Relaxed structures: Fm-3m NdN(100) on I4mm BaSrTi2O6(110) [perovskite (100)]

5 cells of NdN(100) on 2 of BaSrTi2O6(110), with [031] along [1-10]; the film is strained by −2.5% and −3.0% in the plane and +1.8% along its normal. The learned potential PET-MAD placed the film on the substrate, for up to three pairs of terminations. DFT then relaxed up to 6 Å on each side of the interface, with the rest of the substrate held and the rest of the film rigid, and the same atoms of each slab alone.

The interface (10 Ba, 45 N, 45 Nd, 60 O, 10 Sr and 20 Ti atoms), relaxed in r2SCAN+rVV10:
190
Lattice="5.5627 5.5914 0 -5.6204 5.5914 0 0 0 56" pbc="T T F"
Ba -2.823 2.816 7.157
Ba 2.768 2.816 7.157
O -0.051 2.867 7.168
O -2.901 5.625 7.168
O 2.69 5.625 7.168
O -0.08 8.458 7.168
Sr 0 0.008 7.443
Sr -0.028 5.6 7.443
O 1.347 1.451 9.093
Ti -0.013 2.805 9.065
O -1.475 4.235 9.09
O 1.336 4.23 9.109
O 4.117 4.235 9.09
Ti -2.827 5.598 9.065
Ti 2.765 5.598 9.065
O -1.474 7.025 9.076
O 1.318 7.042 9.093
O 4.118 7.025 9.076
Ti -0.042 8.396 9.065
O 1.307 9.822 9.109
Ba -0.02 0.023 11.122
Sr -2.814 2.807 11.118
O -0.078 2.838 11.095
Sr 2.778 2.807 11.118
Ba -0.049 5.615 11.122
O -2.868 5.651 11.095
O 2.723 5.651 11.095
O -0.107 8.43 11.095
O -1.458 1.45 13.046
O -1.487 7.042 13.046
O 1.331 1.457 13.052
Ti -0.013 2.794 13.052
O -4.268 4.246 13.056
O 1.324 4.246 13.056
O -1.479 4.253 13.052
O 4.112 4.253 13.052
Ti -2.823 5.59 13.052
Ti 2.768 5.59 13.052
O 1.302 7.048 13.052
Ti -0.042 8.386 13.052
Sr -0.007 0.007 15.023
Ba -2.834 2.819 15.023
Ba 2.758 2.819 15.023
O -0.063 2.852 15.023
O -2.881 5.64 15.023
Sr -0.036 5.598 15.023
O 2.711 5.64 15.023
O -0.092 8.443 15.023
O -1.458 1.45 17
O 1.331 1.457 16.995
Ti -0.013 2.794 16.995
O -4.268 4.246 16.99
O 1.324 4.246 16.99
O -1.479 4.253 16.995
O 4.112 4.253 16.995
Ti -2.823 5.59 16.995
Ti 2.768 5.59 16.995
O -1.487 7.042 17
O 1.302 7.048 16.995
Ti -0.042 8.386 16.995
Ba -0.024 0.024 18.967
Sr -2.817 2.803 18.967
O -0.071 2.844 18.967
Sr 2.774 2.803 18.967
O -2.874 5.647 18.967
Ba -0.053 5.615 18.967
O 2.718 5.647 18.967
O -0.099 8.436 18.967
O -1.442 4.22 20.946
O -4.205 4.256 20.95
O 4.122 4.265 20.944
Ti -2.916 5.604 20.89
O 4.101 7.026 20.931
Ti -0.072 8.364 20.887
Ti -0.091 2.856 20.988
O 1.316 4.228 20.95
Ti 2.767 5.614 20.985
O -4.226 6.988 20.963
O -1.437 7.066 20.953
O 1.294 7.085 20.952
O -0.076 2.723 22.897
Ba 2.693 2.889 22.895
Sr 0.033 5.511 22.899
O -2.661 5.609 22.929
O 2.642 5.673 22.884
Sr 5.395 5.722 22.945
O -0.06 8.615 22.903
Ba -2.786 2.793 23.069
Ti -2.564 5.71 24.72
Ti -0.12 8.705 24.692
O 1.307 4.069 24.901
O 4.041 4.248 24.919
O -4.147 6.864 24.93
O -1.48 7.219 24.927
O -4.247 4.287 25.019
O 1.128 7.077 24.959
O -1.378 4.341 25.093
O 4.078 6.95 25.149
Ti 0.076 2.479 25.219
Ti 2.323 5.659 25.194
Nd 2.929 3.039 26.799
N 0.377 2.332 27.1
N 2.012 5.496 27.065
Nd -4.105 5.272 27.325
Nd -0.741 4.479 27.461
N -2.013 6.446 27.636
Nd 3.973 6.645 27.629
Nd 0.655 7.61 27.563
N -0.579 9.622 27.687
N -2.841 3.206 27.789
N -0.568 4.341 30.045
Nd -1.797 6.596 30.045
N 3.878 6.546 30.105
N 0.53 7.597 30.079
Nd -0.648 9.869 30.091
Nd 0.569 2.103 30.162
Nd -2.831 3.233 30.169
Nd 1.653 5.399 30.202
N -4.037 5.455 30.162
N 2.708 3.198 30.315
N 0.529 2.074 32.738
N -2.831 3.192 32.738
Nd 2.76 3.192 32.738
Nd -0.6 4.31 32.738
Nd -3.961 5.429 32.738
N 1.63 5.429 32.738
N -1.73 6.547 32.738
Nd 3.861 6.547 32.738
Nd 0.501 7.665 32.738
N -0.629 9.902 32.738
Nd 0.529 2.074 35.356
Nd -2.831 3.192 35.356
N 2.76 3.192 35.356
N -0.6 4.31 35.356
N -3.961 5.429 35.356
Nd 1.63 5.429 35.356
Nd -1.73 6.547 35.356
N 3.861 6.547 35.356
N 0.501 7.665 35.356
Nd -0.629 9.902 35.356
N 0.529 2.074 37.974
N -2.831 3.192 37.974
Nd 2.76 3.192 37.974
Nd -0.6 4.31 37.974
Nd -3.961 5.429 37.974
N 1.63 5.429 37.974
N -1.73 6.547 37.974
Nd 3.861 6.547 37.974
Nd 0.501 7.665 37.974
N -0.629 9.902 37.974
Nd 0.529 2.074 40.593
Nd -2.831 3.192 40.593
N 2.76 3.192 40.593
N -0.6 4.31 40.593
N -3.961 5.429 40.593
Nd 1.63 5.429 40.593
Nd -1.73 6.547 40.593
N 3.861 6.547 40.593
N 0.501 7.665 40.593
Nd -0.629 9.902 40.593
N 0.529 2.074 43.211
N -2.831 3.192 43.211
Nd 2.76 3.192 43.211
Nd -0.6 4.31 43.211
Nd -3.961 5.429 43.211
N 1.63 5.429 43.211
N -1.73 6.547 43.211
Nd 3.861 6.547 43.211
Nd 0.501 7.665 43.211
N -0.629 9.902 43.211
Nd 0.528 2.073 45.924
Nd -2.833 3.191 45.924
Nd 1.629 5.428 45.924
Nd -1.732 6.546 45.924
Nd -0.63 9.901 45.924
N 2.761 3.198 46.051
N -0.599 4.316 46.051
N -3.96 5.434 46.051
N 3.862 6.553 46.051
N 0.502 7.671 46.051
N 0.53 2.075 48.435
N -2.83 3.194 48.435
N 1.631 5.43 48.435
N -1.729 6.548 48.435
N -0.628 9.903 48.435
Nd 2.761 3.194 48.593
Nd -0.6 4.312 48.593
Nd -3.961 5.431 48.593
Nd 3.862 6.549 48.593
Nd 0.501 7.667 48.593

The strained slab of Fm-3m NdN(100) alone (45 N and 45 Nd atoms), relaxed in r2SCAN+rVV10:
90
Lattice="5.5627 5.5914 0 -5.6204 5.5914 0 0 0 34.56" pbc="T T F"
Nd 2.785 3.221 6.882
Nd -0.576 4.339 6.882
Nd -3.937 5.457 6.882
Nd 3.886 6.576 6.882
Nd 0.525 7.694 6.882
N 0.554 2.103 6.994
N -2.807 3.221 6.994
N 1.655 5.457 6.994
N -1.706 6.576 6.994
N -0.605 9.931 6.994
Nd 0.554 2.102 9.426
Nd -2.807 3.221 9.426
N 2.785 3.221 9.374
N -0.576 4.339 9.374
N -3.937 5.457 9.374
Nd 1.655 5.457 9.426
Nd -1.706 6.575 9.426
N 3.886 6.576 9.374
N 0.525 7.694 9.374
Nd -0.605 9.93 9.426
N 0.554 2.102 12.043
N -2.807 3.221 12.043
Nd 2.785 3.221 12.043
Nd -0.576 4.339 12.043
Nd -3.937 5.457 12.043
N 1.655 5.457 12.043
N -1.706 6.576 12.043
Nd 3.886 6.576 12.043
Nd 0.525 7.694 12.043
N -0.605 9.93 12.043
Nd 0.554 2.102 14.662
Nd -2.807 3.221 14.662
N 2.785 3.221 14.662
N -0.576 4.339 14.662
N -3.937 5.457 14.662
Nd 1.655 5.457 14.662
Nd -1.706 6.576 14.662
N 3.886 6.576 14.662
N 0.525 7.694 14.662
Nd -0.605 9.93 14.662
N 0.554 2.102 17.28
N -2.807 3.221 17.28
Nd 2.785 3.221 17.28
Nd -0.576 4.339 17.28
Nd -3.937 5.457 17.28
N 1.655 5.457 17.28
N -1.706 6.576 17.28
Nd 3.886 6.576 17.28
Nd 0.525 7.694 17.28
N -0.605 9.93 17.28
Nd 0.554 2.102 19.898
Nd -2.807 3.221 19.898
N 2.785 3.221 19.898
N -0.576 4.339 19.898
N -3.937 5.457 19.898
Nd 1.655 5.457 19.898
Nd -1.706 6.576 19.898
N 3.886 6.576 19.898
N 0.525 7.694 19.898
Nd -0.605 9.93 19.898
N 0.554 2.102 22.516
N -2.807 3.221 22.516
Nd 2.785 3.221 22.516
Nd -0.576 4.339 22.516
Nd -3.937 5.457 22.516
N 1.655 5.457 22.516
N -1.706 6.576 22.516
Nd 3.886 6.576 22.516
Nd 0.525 7.694 22.516
N -0.605 9.93 22.516
Nd 0.553 2.102 25.23
Nd -2.808 3.22 25.23
Nd 1.654 5.457 25.23
Nd -1.707 6.575 25.23
Nd -0.606 9.93 25.23
N 2.786 3.227 25.357
N -0.575 4.345 25.357
N -3.935 5.463 25.357
N 3.887 6.581 25.357
N 0.526 7.7 25.357
N 0.555 2.104 27.741
N -2.806 3.222 27.741
N 1.656 5.459 27.741
N -1.705 6.577 27.741
N -0.604 9.932 27.741
Nd 2.785 3.223 27.899
Nd -0.575 4.341 27.899
Nd -3.936 5.46 27.899
Nd 3.886 6.578 27.899
Nd 0.526 7.696 27.899

The interface (10 Ba, 45 N, 45 Nd, 60 O, 10 Sr and 20 Ti atoms), relaxed in r2SCAN+rVV10:
190
Lattice="5.5627 5.5914 0 -5.6204 5.5914 0 0 0 56" pbc="T T F"
O 1.283 1.476 7.068
O -1.562 4.243 7.074
O 1.266 4.208 7.056
O 4.03 4.243 7.074
O -1.569 7.025 7.061
O 4.023 7.025 7.061
O 1.254 7.067 7.068
O 1.237 9.799 7.056
Ti 0.057 2.826 7.172
Ti -2.761 5.622 7.174
Ti 2.831 5.622 7.174
Ti 0.028 8.417 7.172
Sr -2.791 2.828 8.895
Sr 2.8 2.828 8.895
Ba -0.007 0.033 8.975
O -0.091 2.837 9.031
O -2.889 5.633 9.033
Ba -0.036 5.625 8.975
O 2.703 5.633 9.033
O -0.119 8.428 9.031
O 1.296 1.448 11.016
Ti 0.034 2.813 11.025
O 1.292 4.233 11.014
O -1.503 4.255 11.004
O 4.089 4.255 11.004
Ti -2.775 5.611 11.025
Ti 2.817 5.611 11.025
O -1.517 7.027 10.998
O 1.267 7.039 11.016
O 4.075 7.027 10.998
Ti 0.005 8.404 11.025
O 1.263 9.824 11.014
Sr -0.007 0.007 12.97
Ba -2.834 2.819 12.97
Ba 2.758 2.819 12.97
O -0.063 2.852 12.97
O -2.881 5.64 12.97
Sr -0.036 5.598 12.97
O 2.711 5.64 12.97
O -0.092 8.443 12.97
O -1.458 1.45 14.947
O 1.331 1.457 14.942
Ti -0.013 2.794 14.942
O -4.268 4.246 14.937
O 1.324 4.246 14.937
O -1.479 4.253 14.942
O 4.112 4.253 14.942
Ti -2.823 5.59 14.942
Ti 2.768 5.59 14.942
O -1.487 7.042 14.947
O 1.302 7.048 14.942
Ti -0.042 8.386 14.942
Ba -0.024 0.024 16.914
Sr -2.817 2.803 16.914
O -0.071 2.844 16.914
Sr 2.774 2.803 16.914
O -2.874 5.647 16.914
Ba -0.053 5.615 16.914
O 2.718 5.647 16.914
O -0.099 8.436 16.914
O -1.458 1.45 18.881
O 1.331 1.457 18.886
Ti -0.013 2.794 18.886
O -4.268 4.246 18.891
O 1.324 4.246 18.891
O -1.479 4.253 18.886
O 4.112 4.253 18.886
Ti -2.823 5.59 18.886
Ti 2.768 5.59 18.886
O -1.487 7.042 18.881
O 1.302 7.048 18.886
Ti -0.042 8.386 18.886
Sr -0.015 0.027 20.824
Ba -2.841 2.827 20.823
Ba 2.738 2.823 20.822
O -0.033 2.851 20.835
O -2.881 5.602 20.83
Sr -0.068 5.592 20.825
O 2.734 5.655 20.871
O -0.121 8.453 20.865
O -1.421 1.448 22.844
O 1.36 1.397 22.811
O -1.444 4.199 22.809
O 1.374 4.277 22.841
O -1.499 7.009 22.801
O 1.282 7.054 22.826
Ti -0.088 2.823 22.875
O 4.093 4.257 22.916
Ti -2.879 5.624 22.865
Ti 2.713 5.624 22.871
Ti -0.098 8.389 22.858
O 1.249 9.796 22.858
Sr -2.872 8.34 24.511
Sr 2.594 8.48 24.552
O 0.121 2.853 24.733
O -2.839 5.512 24.726
Ba 5.46 5.647 24.746
Ba -0.035 5.567 24.757
O 2.701 5.888 24.86
O -0.227 8.325 24.851
Nd 2.724 6.514 27.536
Nd -0.633 7.842 27.496
N 0.433 5.519 27.748
Nd 1.512 3.238 27.819
Nd -1.807 4.412 27.797
N 3.85 4.369 27.829
N 1.608 8.832 27.787
N -0.68 2.082 27.897
N -2.892 6.701 27.878
Nd -5.087 5.52 27.958
N 1.568 3.277 30.245
N -1.784 4.395 30.23
Nd -0.689 2.15 30.341
Nd 3.804 4.376 30.32
N -5.129 5.499 30.288
Nd 0.463 5.548 30.268
Nd -2.856 6.65 30.336
Nd 1.552 8.801 30.302
N 2.674 6.602 30.363
N -0.661 7.754 30.379
N -0.65 2.15 32.934
Nd 1.58 3.268 32.934
Nd -1.78 4.387 32.934
N 3.811 4.387 32.934
Nd -5.141 5.505 32.934
N 0.451 5.505 32.934
N -2.91 6.623 32.934
Nd 2.682 6.623 32.934
Nd -0.679 7.741 32.934
N 1.552 8.86 32.934
Nd -0.65 2.15 35.552
N 1.58 3.268 35.552
N -1.78 4.387 35.552
Nd 3.811 4.387 35.552
N -5.141 5.505 35.552
Nd 0.451 5.505 35.552
Nd -2.91 6.623 35.552
N 2.682 6.623 35.552
N -0.679 7.741 35.552
Nd 1.552 8.86 35.552
N -0.65 2.15 38.17
Nd 1.58 3.268 38.17
Nd -1.78 4.387 38.17
N 3.811 4.387 38.17
Nd -5.141 5.505 38.17
N 0.451 5.505 38.17
N -2.91 6.623 38.17
Nd 2.682 6.623 38.17
Nd -0.679 7.741 38.17
N 1.552 8.86 38.17
Nd -0.65 2.15 40.788
N 1.58 3.268 40.788
N -1.78 4.387 40.788
Nd 3.811 4.387 40.788
N -5.141 5.505 40.788
Nd 0.451 5.505 40.788
Nd -2.91 6.623 40.788
N 2.682 6.623 40.788
N -0.679 7.741 40.788
Nd 1.552 8.86 40.788
N -0.65 2.15 43.406
Nd 1.58 3.268 43.406
Nd -1.78 4.387 43.406
N 3.811 4.387 43.406
Nd -5.141 5.505 43.406
N 0.451 5.505 43.406
N -2.91 6.623 43.406
Nd 2.682 6.623 43.406
Nd -0.679 7.741 43.406
N 1.552 8.86 43.406
Nd -0.651 2.149 46.12
Nd 3.81 4.386 46.12
Nd 0.45 5.504 46.12
Nd -2.911 6.622 46.12
Nd 1.551 8.859 46.12
N 1.582 3.274 46.247
N -1.779 4.392 46.247
N -5.139 5.511 46.247
N 2.683 6.629 46.247
N -0.678 7.747 46.247
N -0.649 2.152 48.631
N 3.812 4.388 48.631
N 0.452 5.506 48.631
N -2.909 6.625 48.631
N 1.553 8.861 48.631
Nd 1.581 3.27 48.789
Nd -1.779 4.389 48.789
Nd -5.14 5.507 48.789
Nd 2.682 6.625 48.789
Nd -0.678 7.744 48.789
